Relaxed structures: BN on Mo0.25W0.75Te2

In the stack, the two sheets are strained by up to about 3% to share a cell.

The stack (B25Mo3N25Te24W9), relaxed in r2SCAN+rVV10:
86
Lattice="12.39 0 0 -6.195 10.7301 0 0 0 21.3263" pbc="T T F"
Te 2.064 0 7.012
Te 8.259 0 7.016
Te -1.032 1.787 7.012
Te 5.163 1.789 7.012
Te 2.065 3.577 7.016
Te 8.259 3.577 7.012
Te -1.032 5.366 7.013
Te 5.163 5.364 7.012
Te -4.13 7.153 7.016
Te 2.064 7.153 7.012
Te -1.032 8.941 7.012
Te 5.163 8.943 7.012
Mo 0 0 8.799
W 6.189 0 8.8
W 3.1 1.784 8.797
W 9.295 1.793 8.799
W -0.005 3.577 8.799
Mo 6.195 3.577 8.798
W -3.095 5.36 8.801
W 3.101 5.37 8.8
Mo 0 7.153 8.799
W 6.19 7.153 8.799
W -3.095 8.946 8.799
W 3.1 8.937 8.799
Te 2.066 0.001 10.587
Te 8.259 0 10.583
Te -1.032 1.788 10.587
Te 5.162 1.79 10.586
Te 2.066 3.576 10.583
Te 8.257 3.576 10.587
Te -1.031 5.365 10.588
Te 5.163 5.363 10.587
Te -4.13 7.154 10.584
Te 2.065 7.153 10.587
Te -1.032 8.942 10.587
Te 5.163 8.942 10.587
B 0.31 0.17 14.326
B 2.788 0.17 14.324
B 5.266 0.17 14.325
B 7.744 0.169 14.323
B 10.222 0.17 14.326
N 0.31 1.601 14.326
N 2.788 1.601 14.322
N 5.266 1.6 14.337
N 7.744 1.601 14.323
N 10.221 1.601 14.327
B -0.929 2.316 14.323
B 1.549 2.317 14.325
B 4.028 2.316 14.325
B 6.505 2.316 14.325
B 8.983 2.316 14.325
N -0.929 3.747 14.323
N 1.549 3.747 14.334
N 4.027 3.747 14.322
N 6.505 3.747 14.322
N 8.984 3.747 14.332
B -2.168 4.462 14.325
B 0.31 4.462 14.325
B 2.787 4.462 14.324
B 5.266 4.463 14.324
B 7.744 4.462 14.324
N -2.168 5.893 14.326
N 0.31 5.893 14.324
N 2.788 5.893 14.323
N 5.266 5.893 14.334
N 7.744 5.892 14.325
B -3.407 6.608 14.324
B -0.929 6.608 14.325
B 1.549 6.608 14.323
B 4.027 6.608 14.325
B 6.505 6.608 14.326
N -3.406 8.039 14.326
N -0.929 8.038 14.329
N 1.549 8.039 14.328
N 4.027 8.038 14.324
N 6.505 8.039 14.323
B -4.646 8.754 14.326
B -2.167 8.754 14.324
B 0.31 8.753 14.325
B 2.788 8.754 14.325
B 5.266 8.754 14.322
N -4.646 10.184 14.332
N -2.168 10.185 14.324
N 0.31 10.185 14.322
N 2.788 10.184 14.329
N 5.266 10.185 14.326
